Relaxed structures from a DFT study of C2H2 adsorbed on Al/Sc-terminated Al3Sc(111)

They can include metastable forms and reference structures, such as a clean host or a free molecule. Learned potentials proposed many of the starting structures, and made any amorphous part.

A slab (Al48C2H2Sc16), relaxed in rev-vdW-DF2 with the first 32 atoms held:
68
Lattice="11.5808 0 0 -5.7904 10.0292 0 0 0 22.5" pbc="T T F"
Sc 0 0 6
Al 2.895 0 6
Sc 5.79 0 6
Al 8.686 0 6
Al -1.448 2.507 6
Al 1.448 2.507 6
Al 4.343 2.507 6
Al 7.238 2.507 6
Sc -2.895 5.015 6
Al 0 5.015 6
Sc 2.895 5.015 6
Al 5.79 5.015 6
Al -4.343 7.522 6
Al -1.448 7.522 6
Al 1.448 7.522 6
Al 4.343 7.522 6
Al 1.448 0.836 8.364
Al 4.343 0.836 8.364
Al 7.238 0.836 8.364
Al 10.133 0.836 8.364
Sc 0 3.343 8.364
Al 2.895 3.343 8.364
Sc 5.79 3.343 8.364
Al 8.686 3.343 8.364
Al -1.448 5.85 8.364
Al 1.448 5.85 8.364
Al 4.343 5.85 8.364
Al 7.238 5.85 8.364
Sc -2.895 8.358 8.364
Al 0 8.358 8.364
Sc 2.895 8.358 8.364
Al 5.79 8.358 8.364
Sc 2.892 1.676 10.714
Al 5.769 1.678 10.74
Sc 8.684 1.678 10.747
Al 4.331 4.166 10.739
Sc 0.001 6.691 10.716
Sc 5.789 6.685 10.748
Al -4.326 9.193 10.747
Al 0.006 1.695 10.751
Al 7.168 4.144 10.832
Al -1.447 4.183 10.751
Al 1.39 4.16 10.773
Al -2.895 6.693 10.754
Al 2.892 6.721 10.765
Al -1.496 9.162 10.769
Al 1.468 9.183 10.76
Al 4.309 9.177 10.778
Sc 2.87 5.016 13.045
Sc -0.014 10.009 13.043
Sc 0.014 0.011 13.06
Al -1.322 2.54 13.127
Sc 8.646 4.995 13.106
Al -4.262 7.618 13.131
Al 2.899 0.002 13.243
Al 4.376 2.534 13.174
Al -0.006 4.996 13.243
Al -1.46 7.531 13.249
Al 4.298 7.544 13.242
Al 2.881 9.972 13.234
Al 7.275 2.364 13.27
Al 1.458 2.511 13.255
Al 5.683 5.112 13.259
Al 1.449 7.532 13.261
C 7.63 3.615 14.818
C 6.935 4.8 14.815
H 8.132 3.239 15.723
H 6.853 5.424 15.719

A slab (Al48C2H2Sc16), relaxed in rev-vdW-DF2 with the first 32 atoms held:
68
Lattice="11.5808 0 0 -5.7904 10.0292 0 0 0 22.5" pbc="T T F"
Sc 0 0 6
Al 2.895 0 6
Sc 5.79 0 6
Al 8.686 0 6
Al -1.448 2.507 6
Al 1.448 2.507 6
Al 4.343 2.507 6
Al 7.238 2.507 6
Sc -2.895 5.015 6
Al 0 5.015 6
Sc 2.895 5.015 6
Al 5.79 5.015 6
Al -4.343 7.522 6
Al -1.448 7.522 6
Al 1.448 7.522 6
Al 4.343 7.522 6
Al 1.448 0.836 8.364
Al 4.343 0.836 8.364
Al 7.238 0.836 8.364
Al 10.133 0.836 8.364
Sc 0 3.343 8.364
Al 2.895 3.343 8.364
Sc 5.79 3.343 8.364
Al 8.686 3.343 8.364
Al -1.448 5.85 8.364
Al 1.448 5.85 8.364
Al 4.343 5.85 8.364
Al 7.238 5.85 8.364
Sc -2.895 8.358 8.364
Al 0 8.358 8.364
Sc 2.895 8.358 8.364
Al 5.79 8.358 8.364
Al 5.78 1.706 10.717
Sc 8.702 1.662 10.678
Al 7.203 4.17 10.717
Sc 0.004 6.684 10.732
Al 0.009 1.7 10.76
Sc 2.901 1.668 10.752
Al -1.454 4.187 10.777
Al 1.399 4.159 10.771
Al 4.36 4.169 10.784
Al -2.885 6.711 10.796
Al 2.888 6.738 10.772
Sc 5.796 6.683 10.752
Al -4.31 9.174 10.766
Al -1.464 9.172 10.796
Al 1.437 9.195 10.777
Al 4.323 9.171 10.76
Al 7.541 2.332 13.009
Sc 2.791 5.075 13.042
Sc -5.778 10.022 13.045
Sc 5.769 0.2 13.159
Al -1.329 2.518 13.176
Sc 8.502 4.933 13.159
Al -4.324 7.562 13.21
Al 2.945 9.921 13.175
Al -2.921 9.993 13.21
Al 1.411 2.548 13.304
Al 4.181 2.629 13.277
Al -0.094 5.033 13.307
Al 5.604 5.094 13.277
Al -1.491 7.547 13.321
Al 4.289 7.533 13.304
Al 1.385 7.594 13.307
C 5.987 2.344 14.303
C 6.753 3.672 14.303
H 5.966 1.851 15.294
H 7.169 3.935 15.295

A slab (Al48C2H2Sc16), relaxed in rev-vdW-DF2 with the first 32 atoms held:
68
Lattice="11.5808 0 0 -5.7904 10.0292 0 0 0 22.5" pbc="T T F"
Sc 0 0 6
Al 2.895 0 6
Sc 5.79 0 6
Al 8.686 0 6
Al -1.448 2.507 6
Al 1.448 2.507 6
Al 4.343 2.507 6
Al 7.238 2.507 6
Sc -2.895 5.015 6
Al 0 5.015 6
Sc 2.895 5.015 6
Al 5.79 5.015 6
Al -4.343 7.522 6
Al -1.448 7.522 6
Al 1.448 7.522 6
Al 4.343 7.522 6
Al 1.448 0.836 8.364
Al 4.343 0.836 8.364
Al 7.238 0.836 8.364
Al 10.133 0.836 8.364
Sc 0 3.343 8.364
Al 2.895 3.343 8.364
Sc 5.79 3.343 8.364
Al 8.686 3.343 8.364
Al -1.448 5.85 8.364
Al 1.448 5.85 8.364
Al 4.343 5.85 8.364
Al 7.238 5.85 8.364
Sc -2.895 8.358 8.364
Al 0 8.358 8.364
Sc 2.895 8.358 8.364
Al 5.79 8.358 8.364
Al -0.022 1.689 10.735
Al 5.804 1.684 10.731
Sc 8.681 1.673 10.739
Sc -0.008 6.705 10.696
Sc 5.791 6.705 10.701
Sc 2.894 1.696 10.794
Al -1.436 4.178 10.75
Al 1.398 4.167 10.804
Al 4.379 4.168 10.802
Al 7.214 4.176 10.757
Al -2.898 6.738 10.758
Al 2.89 6.692 10.785
Al -4.323 9.193 10.754
Al -1.476 9.191 10.756
Al 1.476 9.167 10.752
Al 4.303 9.167 10.761
Sc -2.898 5.033 13.039
Sc 0.018 10.009 13.037
Sc 5.766 10.01 13.037
Sc 2.893 4.948 13.139
Al -1.448 2.524 13.214
Al 4.5 2.495 13.243
Al 7.24 2.517 13.214
Al -0.057 5.075 13.172
Al 5.83 5.073 13.178
Al -4.32 7.55 13.241
Al -1.472 7.543 13.24
Al 1.468 7.523 13.238
Al 4.32 7.519 13.248
Al -2.9 9.99 13.191
Al 2.888 9.983 13.239
Al 1.287 2.49 13.257
C 2.215 3.333 14.84
C 3.584 3.326 14.837
H 4.176 3.541 15.74
H 1.629 3.553 15.746

A slab (Al48C2H2Sc16), relaxed in rev-vdW-DF2 with the first 32 atoms held:
68
Lattice="11.5808 0 0 -5.7904 10.0292 0 0 0 22.5" pbc="T T F"
Sc 0 0 6
Al 2.895 0 6
Sc 5.79 0 6
Al 8.686 0 6
Al -1.448 2.507 6
Al 1.448 2.507 6
Al 4.343 2.507 6
Al 7.238 2.507 6
Sc -2.895 5.015 6
Al 0 5.015 6
Sc 2.895 5.015 6
Al 5.79 5.015 6
Al -4.343 7.522 6
Al -1.448 7.522 6
Al 1.448 7.522 6
Al 4.343 7.522 6
Al 1.448 0.836 8.364
Al 4.343 0.836 8.364
Al 7.238 0.836 8.364
Al 10.133 0.836 8.364
Sc 0 3.343 8.364
Al 2.895 3.343 8.364
Sc 5.79 3.343 8.364
Al 8.686 3.343 8.364
Al -1.448 5.85 8.364
Al 1.448 5.85 8.364
Al 4.343 5.85 8.364
Al 7.238 5.85 8.364
Sc -2.895 8.358 8.364
Al 0 8.358 8.364
Sc 2.895 8.358 8.364
Al 5.79 8.358 8.364
Al -0.018 1.659 10.717
Sc 2.902 1.667 10.696
Al 5.796 1.675 10.722
Sc 8.668 1.662 10.731
Al 1.449 4.2 10.717
Sc -0.001 6.706 10.731
Sc 5.79 6.686 10.702
Al -1.449 9.186 10.722
Al 4.358 4.148 10.822
Al -1.433 4.17 10.784
Al 7.194 4.163 10.757
Al -2.903 6.732 10.757
Al 2.907 6.693 10.837
Al -4.309 9.195 10.822
Al 1.505 9.16 10.764
Al 4.343 9.18 10.837
Al 1.035 2.745 12.991
Sc 8.615 5.055 13.039
Sc 0.028 10.012 13.004
Sc 0.125 0.142 13.202
Sc 2.834 4.835 13.201
Al 5.753 5.019 13.235
Al 7.216 7.551 13.235
Al 4.404 2.447 13.265
Al 7.172 2.53 13.265
Al 9.97 2.569 13.262
Al -0.136 5.124 13.262
Al 1.487 7.519 13.279
Al 4.337 7.525 13.312
Al -1.5 7.567 13.265
Al -2.813 10.005 13.265
Al 2.917 9.996 13.279
C 1.833 1.412 14.332
C 2.588 2.72 14.332
H 1.393 1.151 15.318
H 2.594 3.232 15.317
